Relaxed structures from a DFT study of interstitial H near the interface of Hf0.5Zr0.5O2/SiO2 on Si(001)

They can include metastable forms and reference structures, such as a clean host or a free molecule. Learned potentials proposed many of the starting structures, and made any amorphous part.

A periodic cell (H9Hf34O260Si244Zr32, net moment 1 μB), relaxed in HSE06:
579
Lattice="10.8885 10.8885 0 -10.8885 10.8885 0 1.0861 -0.355 38.0228" pbc="T T T"
O -2.574 8.119 0.209
O -8.033 13.615 0.158
O 2.853 13.628 0.152
O -2.562 19.003 0.215
Si -1.43 9.271 0.263
Si -6.859 14.741 0.293
Si 4.03 14.752 0.284
Si -1.422 20.159 0.268
Si 1.595 1.729 0.422
Si 2.007 7.06 0.378
Si -6.783 9.398 0.437
Si 4.109 9.396 0.432
Si 1.598 12.625 0.417
Si 2.009 17.95 0.38
Si -3.692 6.978 0.494
Si -3.68 17.864 0.503
Si -1.709 3.577 0.62
Si -3.383 12.69 0.585
Si 7.507 12.689 0.58
Si -1.71 14.466 0.625
Si 0.241 8.155 1.543
Si -8.06 10.949 1.633
Si 2.83 10.954 1.62
Si 0.246 19.042 1.554
Si 3.024 5.464 1.721
Si 5.638 8.198 1.75
Si -2.407 10.908 1.72
Si 8.484 10.909 1.718
Si -5.217 13.674 1.668
Si 5.673 13.688 1.651
Si 3.025 16.356 1.723
Si -2.589 5.39 1.792
Si -5.254 8.198 1.753
Si -2.576 16.278 1.811
Si 0.103 2.764 1.858
Si 0.104 13.654 1.858
Si -1.12 6.802 2.977
Si -9.359 9.538 3.008
Si 1.525 9.544 2.993
Si 7.035 9.579 3.049
Si -6.618 12.274 2.988
Si 4.27 12.294 2.962
Si -1.099 17.689 3.003
Si 1.558 4.163 3.071
Si -6.546 6.805 3.131
Si 4.34 6.807 3.125
Si -3.857 9.578 3.052
Si 1.557 15.055 3.071
Si -1.102 1.295 3.196
Si -3.963 4.113 3.161
Si -1.105 12.186 3.196
Si -3.964 15.001 3.165
Si -2.537 2.712 4.44
Si 0.183 5.495 4.412
Si -7.974 8.194 4.392
Si -2.486 8.17 4.37
Si 2.908 8.201 4.376
Si -5.259 10.922 4.391
Si 5.63 10.951 4.355
Si -7.959 13.636 4.385
Si -2.54 13.601 4.443
Si 2.929 13.638 4.377
Si 0.213 16.383 4.447
Si -2.482 19.059 4.374
Si -5.244 5.472 4.54
Si 5.641 5.475 4.537
Si -10.63 10.841 4.503
Si 0.257 10.841 4.498
Si 1.528 6.857 5.739
Si 4.28 9.588 5.719
Si -1.153 4.095 5.773
Si 4.257 4.089 5.808
Si -3.828 6.838 5.806
Si 7.058 6.837 5.805
Si -6.599 9.545 5.767
Si -1.156 9.502 5.795
Si -9.277 12.264 5.794
Si -3.907 12.258 5.787
Si 1.606 12.27 5.786
Si 6.984 12.255 5.779
Si -1.157 14.985 5.779
Si 4.255 14.973 5.806
Si 1.572 17.735 5.786
Si -1.149 20.387 5.801
Si 0.221 2.733 7.138
Si 2.845 5.471 7.071
Si -5.222 8.193 7.143
Si 5.673 8.266 7.07
Si -2.524 10.89 7.12
Si 8.367 10.889 7.117
Si 0.214 13.621 7.137
Si 5.642 13.62 7.141
Si 2.914 16.362 7.141
Si -2.492 5.451 7.166
Si 0.203 8.164 7.164
Si -7.932 10.908 7.167
Si 2.952 10.916 7.156
Si -5.254 13.62 7.151
Si -2.493 16.345 7.174
Si 0.211 19.048 7.171
Si 4.045 7.08 8.224
Si -1.163 1.362 8.479
Si -3.882 4.082 8.499
Si 1.571 4.119 8.502
Si -6.587 6.81 8.496
Si -1.142 6.809 8.538
Si -9.31 9.528 8.505
Si -3.854 9.547 8.508
Si 7.031 9.55 8.508
Si 1.549 9.558 8.493
Si -1.159 12.244 8.481
Si -6.566 12.262 8.535
Si 4.317 12.27 8.523
Si -3.825 14.912 8.498
Si 1.566 15.003 8.495
Si -1.134 17.692 8.545
H 4.939 6.096 9.193
Si 2.969 2.782 9.848
Si 0.163 10.876 9.835
Si 11.067 10.866 9.837
Si 2.958 13.67 9.842
Si -5.233 5.444 9.865
Si 0.214 5.443 9.889
Si -7.929 8.18 9.866
Si -2.516 8.176 9.886
Si 2.903 8.241 9.868
Si 8.374 8.171 9.88
Si -5.183 10.908 9.883
Si 5.699 10.917 9.871
Si -2.505 13.569 9.876
Si 8.356 13.596 9.857
Si 0.22 16.327 9.897
Si -4.986 16.079 10.125
Si 1.576 1.374 11.085
Si 1.572 12.26 11.078
Si -1.193 4.081 11.201
Si -3.893 6.812 11.225
Si 1.6 6.81 11.217
Si -6.523 9.529 11.208
Si 4.371 9.53 11.199
Si -1.184 14.968 11.214
Si 1.596 17.706 11.227
Si 7.064 6.816 11.294
Si -1.172 9.532 11.273
Si 9.714 9.532 11.272
Si -3.847 12.234 11.306
Si 7.036 12.245 11.29
Si 4.325 14.989 11.273
Si 4.328 4.024 11.36
Si 0.186 2.651 12.44
Si -7.901 10.97 12.419
Si 2.98 10.966 12.406
Si 0.191 13.533 12.445
Si -2.542 5.458 12.578
Si 2.985 5.514 12.616
Si -5.199 8.173 12.643
Si 0.235 8.164 12.581
Si 5.69 8.173 12.643
Si -2.493 16.343 12.633
Si 2.977 16.398 12.611
Si 0.234 19.059 12.591
Si -2.545 10.836 12.714
Si 8.339 10.846 12.7
Si -5.186 13.568 12.726
Si 5.687 13.615 12.662
Si 1.548 4.036 13.713
Si 1.681 9.597 13.748
Si 1.55 14.923 13.715
Si -9.205 9.601 13.755
Si -1.146 6.809 13.931
Si -1.09 12.205 13.938
Si 4.292 12.196 13.932
Si 9.795 12.205 13.932
Si -6.593 12.164 13.979
Si 7.022 15.006 14.03
Si -1.106 17.702 13.98
Si -6.627 6.911 14.058
Si 4.268 6.917 14.063
Si -3.852 15.003 14.056
Si -3.876 9.465 14.165
Si 7.019 9.473 14.157
Si 2.633 2.511 15.081
Si 0.057 5.172 15.068
Si 2.638 13.4 15.076
Si 0.089 16.055 15.102
Si 0.571 0.181 15.171
Si -2.154 2.962 15.194
Si -7.605 8.757 15.235
Si 3.293 8.776 15.227
Si 5.114 10.398 15.235
Si 0.576 11.067 15.168
Si -2.136 13.851 15.213
Si -5.023 5.76 15.325
Si 5.871 5.765 15.332
Si -5.782 10.363 15.269
Si -2.633 7.834 15.473
Si 8.261 7.844 15.483
O 1.559 1.401 15.611
O 1.579 12.275 15.604
O -1.037 4.078 15.667
O -1.014 14.961 15.688
O -3.809 6.751 15.776
O 7.081 6.764 15.776
H 0.839 5.798 16.156
H 0.89 16.647 16.193
O 3.053 3.327 16.42
O 3.052 14.209 16.422
O -2.689 13.083 16.546
O 8.181 13.09 16.53
O 0.337 10.25 16.571
H 5.393 10.828 16.634
O 0.333 21.138 16.573
O 5.131 5.417 16.74
O 2.514 8.662 16.698
H -5.497 10.778 16.672
O 5.132 16.29 16.734
O 2.498 19.533 16.702
O -1.963 8.099 16.957
O -1.973 18.997 16.974
Si 1.308 9.37 17.546
Si 1.301 20.257 17.55
O 6.487 14.447 17.922
O -4.397 14.456 17.907
Si 2.593 3.391 17.968
O -0.838 5.933 18.003
Si -3.015 13.625 18.034
Si 7.872 13.619 18.026
Si 2.592 14.276 17.97
O -0.836 16.826 18.004
O 1.078 4.001 18.093
Si 5.323 4.657 18.142
O 1.077 14.885 18.101
Si 5.321 15.541 18.142
Si -1.084 7.522 18.204
O 0.355 8.257 18.228
Si -1.09 18.413 18.215
O 0.346 19.154 18.242
O -1.655 3.496 18.503
O -1.657 14.392 18.518
O 3.837 4.211 18.64
O -8.228 12.802 18.589
O 2.661 12.798 18.59
O 3.834 15.098 18.641
Si -0.378 4.514 18.654
O -8.902 10.271 18.704
O 1.983 10.268 18.709
Si -0.377 15.408 18.66
O -3.426 12.426 19.009
O 7.476 12.412 18.997
O -4.952 5.58 19.319
O 5.94 5.578 19.322
Si -8.821 11.657 19.543
Si 2.067 11.655 19.545
O -1.855 7.766 19.638
O -1.861 18.65 19.649
O 0.56 1.255 19.916
O 0.561 12.146 19.919
O -4.239 10.112 20.006
O 6.652 10.108 20.006
O -0.166 4.756 20.228
O -0.164 15.655 20.233
Si -3.363 11.463 20.29
Si 7.528 11.459 20.287
O -1.771 11.158 20.477
O 9.118 11.154 20.483
Si -4.514 5.223 20.838
Si -4.513 16.111 20.842
O -7.955 11.501 20.89
O 2.934 11.499 20.892
Si -0.503 1.037 21.087
O -3.066 4.583 21.12
Si -0.505 11.927 21.087
O -3.065 15.472 21.125
Si -1.678 8.015 21.236
Si -1.68 18.904 21.245
Hf -4.89 8.828 21.333
Hf 5.999 8.826 21.334
O -4.529 6.698 21.529
O 6.36 6.697 21.533
O -5.604 15.077 21.484
O 5.284 15.079 21.482
O -0.503 8.969 21.608
O -0.505 19.858 21.614
O 3.263 5.787 21.722
O -3.816 12.124 21.681
O 7.07 12.126 21.674
O 3.261 16.676 21.722
Zr -1.163 4.49 21.844
Zr -1.162 15.379 21.847
O -0.853 2.427 21.915
O -6.735 8.263 21.939
O 4.153 8.263 21.942
O -0.854 13.317 21.916
O -3.023 8.595 22.044
O -1.553 6.615 22.097
O 7.863 8.595 22.052
O -1.553 17.504 22.107
O 2.858 3.176 22.211
Si 3.895 4.395 22.247
O 1.561 7.714 22.201
O 2.859 14.065 22.212
Si 3.895 15.283 22.246
O 1.562 18.604 22.201
O 0.145 0.299 22.378
Si 3.027 7.212 22.428
O 0.138 11.187 22.379
Si 3.027 18.101 22.427
O -5.458 10.281 22.625
O 5.43 10.281 22.623
Hf -7.751 11.958 22.803
Hf 3.138 11.957 22.804
O 0.397 4.81 23.189
Zr 0.697 9.25 23.16
O 0.397 15.699 23.191
Zr 0.698 20.139 23.162
O -8.296 9.995 23.316
O 2.59 9.994 23.316
Zr -3.3 6.661 23.366
Zr -3.301 17.549 23.372
Hf -4.304 11.767 23.574
Hf 6.585 11.768 23.57
O -6.002 12.836 23.611
O 4.887 12.837 23.609
O 1.591 1.846 23.763
O 1.589 12.734 23.761
O 3.846 4.619 23.902
O -4.419 5.044 23.873
O 3.847 15.508 23.901
O -4.42 15.931 23.875
Hf -0.451 1.573 23.982
O -2.031 4.899 23.975
Hf -0.452 12.462 23.983
O -2.477 12.894 24.044
O 8.412 12.894 24.04
O -2.031 15.787 23.979
O 3.348 7.228 24.098
O -5.006 7.634 24.101
O 5.881 7.633 24.104
O 3.349 18.117 24.097
Hf 1.848 3.852 24.224
Zr -6.445 9.224 24.175
Zr 4.443 9.224 24.174
Hf 1.849 14.74 24.225
O 0.583 7.853 24.719
O 0.584 18.742 24.721
Zr -0.46 6.047 24.784
O -2.164 7.468 24.834
O -0.258 10.661 24.796
O 10.631 10.661 24.796
Zr -0.46 16.935 24.786
O -2.164 18.356 24.838
O -4.649 10.185 24.946
O 6.24 10.186 24.943
Hf 5.041 5.948 25.044
Hf 5.042 16.837 25.042
O -7.177 11.235 25.127
O 3.711 11.235 25.124
Zr -3.379 14.531 25.075
Zr 7.51 14.531 25.072
O 0.114 3.088 25.309
O 0.115 13.976 25.31
O 1.387 5.502 25.501
O 1.388 16.39 25.502
O -4.315 12.6 25.571
O 6.575 12.6 25.567
Zr -6.352 13.106 25.771
Zr 4.538 13.107 25.769
O 2.707 13.919 25.95
O 2.706 3.032 25.95
O -5.303 14.933 25.986
O 5.587 14.934 25.983
Hf 2.15 7.339 26.069
O -7.186 8.791 26.083
O 3.702 8.791 26.082
Hf 2.152 18.227 26.07
O -4.184 6.291 26.38
O 6.704 6.29 26.381
O 3.76 6.064 26.572
O -2.263 9.771 26.587
O 8.626 9.771 26.587
O 3.762 16.952 26.571
O -1.099 6.017 26.66
O -1.098 16.905 26.663
Hf -2.583 7.598 26.842
Hf 8.306 7.597 26.844
Hf -0.353 10.461 26.843
Hf 10.536 10.46 26.843
Zr -4.058 10.655 26.817
Zr 6.831 10.654 26.814
O 1.465 0.797 26.926
O 1.271 9.14 26.935
O 1.465 11.686 26.925
O 1.271 20.028 26.936
O -2.901 3.768 26.971
Zr -7.863 10.489 26.973
Zr 3.025 10.49 26.972
O -2.901 14.656 26.974
O -0.947 1.487 27.122
O -0.948 12.375 27.123
Hf 0.93 2.735 27.214
Hf 0.929 13.624 27.214
O -6.179 11.802 27.401
O 4.71 11.801 27.398
O -4.362 8.821 27.627
O 6.527 8.821 27.627
Zr -4.389 4.943 27.951
Zr -4.389 15.831 27.953
O 1.897 6.893 28.11
O -0.925 7.934 28.105
O 1.899 17.782 28.111
O -0.925 18.822 28.108
O -3.615 12.049 28.237
O 7.273 12.049 28.234
O -0.499 3.938 28.265
O -0.499 14.827 28.266
O 2.246 3.78 28.392
O 2.246 14.669 28.391
Hf -2.013 13.413 28.459
Hf 8.876 13.413 28.457
O -5.976 14.57 28.517
O 4.912 14.569 28.514
Zr 3.355 5.489 28.562
O -2.863 6.189 28.605
Zr 3.356 16.378 28.561
O -2.863 17.077 28.607
Hf -0.931 5.88 28.821
Hf -0.931 16.768 28.823
O -5.682 6.419 28.915
O 5.205 6.42 28.916
O -0.274 10.346 28.933
O 10.615 10.346 28.933
O -8.118 9.72 28.954
O 2.771 9.72 28.952
Zr 0.821 8.529 29.053
Zr 0.821 19.417 29.054
Zr -5.282 12.792 29.267
Zr 5.606 12.791 29.264
O 0.913 1.881 29.439
O 0.913 12.769 29.438
Hf -5.111 8.348 29.462
Hf 5.778 8.348 29.462
O -3.592 14.368 29.481
O 7.296 14.368 29.478
O -5.482 10.478 29.701
O 5.406 10.478 29.7
O -7.15 12.405 29.964
O 3.738 12.404 29.961
O 0.18 6.948 30.194
O 0.182 17.836 30.195
Hf 2.356 2.974 30.281
O -1.636 12.773 30.343
O 9.251 12.772 30.341
Hf 2.355 13.862 30.28
O 2.9 5.105 30.447
O 2.901 15.994 30.446
O -3.506 8.229 30.459
O 7.381 8.226 30.46
Hf -7.274 10.376 30.591
Hf 3.614 10.376 30.59
Zr -0.006 11.388 30.658
Zr 10.883 11.388 30.658
O -1.338 4.67 30.826
O -1.338 15.56 30.826
O -6.463 8.493 30.975
O 4.426 8.494 30.976
O 0.894 9.372 30.967
O 0.893 20.26 30.968
O -5.043 13.407 31.33
O 5.846 13.405 31.326
Zr -2.969 14.149 31.487
Zr 7.92 14.149 31.483
O 1.97 0.865 31.679
O 1.059 3.698 31.733
O 1.97 11.753 31.677
O 1.059 14.587 31.732
Si -0.304 4.511 32.045
Si -3.168 8.431 32.021
Si 7.721 8.431 32.022
Si -0.304 15.4 32.044
O 3.505 3.389 32.145
O 3.505 14.276 32.143
O -3.807 4.958 32.165
Hf 0.279 7.875 32.223
O -3.803 15.846 32.175
Hf 0.279 18.763 32.225
O 2.408 7.225 32.338
O -1.708 7.873 32.278
O 2.407 18.113 32.339
O -1.708 18.762 32.279
O -3.412 9.977 32.398
O 7.477 9.978 32.395
O -1.003 11.02 32.372
O 9.885 11.022 32.372
Zr 2.518 5.196 32.551
Si -6.058 13.5 32.602
Si 4.831 13.499 32.597
Zr 2.519 16.084 32.551
O 0.349 5.827 32.699
O -3.075 12.617 32.718
O 7.813 12.618 32.716
O 0.349 16.715 32.7
O -4.367 7.619 32.849
O -7.664 9.855 32.771
O 3.223 9.855 32.771
O 6.523 7.62 32.853
O 4.752 5.979 33.047
Hf -6.818 7.971 33.035
Hf 4.07 7.971 33.035
Si -2.474 11.158 33.017
Si 8.413 11.159 33.015
O -6.623 12.021 32.979
O 4.266 12.02 32.977
O 4.75 16.866 33.042
Si -8.132 11.377 33.071
Si 2.757 11.377 33.07
O -1.101 3.61 33.168
Si -4.493 5.97 33.184
Si 6.397 5.971 33.192
O -1.102 14.497 33.165
O -5.459 14.216 33.938
O 5.431 14.216 33.933
O 0.305 8.727 34.014
O 0.304 19.615 34.017
O 1.933 0.794 34.39
O 1.933 11.684 34.389
O 2.447 5.246 34.505
O 2.451 16.133 34.505
O -3.683 5.858 34.593
O -2.629 10.976 34.637
O 8.255 10.977 34.635
O -3.685 16.751 34.603
Si -0.889 3.451 34.824
Si -0.89 14.34 34.822
O 3.427 7.657 34.897
O 3.429 18.544 34.897
O 0.633 2.892 35.174
O 0.633 13.783 35.171
O -1.615 7.472 35.333
O -2.081 13.406 35.344
O 8.809 13.405 35.344
O -1.614 18.361 35.341
O 3.49 2.544 35.424
O -1.248 4.919 35.385
Si -0.127 8.156 35.449
O 3.49 13.434 35.418
O -1.246 15.808 35.381
Si 1.964 1.955 35.532
Si 2.459 6.5 35.528
Si 1.964 12.847 35.528
Si -5.774 13.695 35.465
Si 5.114 13.699 35.461
Si 2.461 17.386 35.528
Si -0.124 19.044 35.452
Si -2.392 6.073 35.564
O -4.679 12.481 35.607
O 6.21 12.486 35.609
Si -2.39 16.961 35.571
Si -3.069 12.152 35.652
Si 7.819 12.152 35.651
O 0.953 7.015 35.822
O 0.954 17.9 35.82
O -0.086 9.236 36.692
O -5.452 14.695 36.713
O 5.432 14.706 36.704
O -0.078 20.122 36.696
O 1.881 1.26 36.992
O 2.886 5.928 36.987
O 1.881 12.154 36.99
O 2.887 16.818 36.99
O -3.025 6.02 37.057
O -3.011 16.899 37.068
H 5.84 9.61 37.242
O -2.733 11.703 37.155
O 8.156 11.698 37.153
H -0.142 3.641 37.312
H -5.05 9.619 37.251
H -0.15 14.534 37.315
O -6.783 7.917 37.985
O 4.108 7.912 37.987
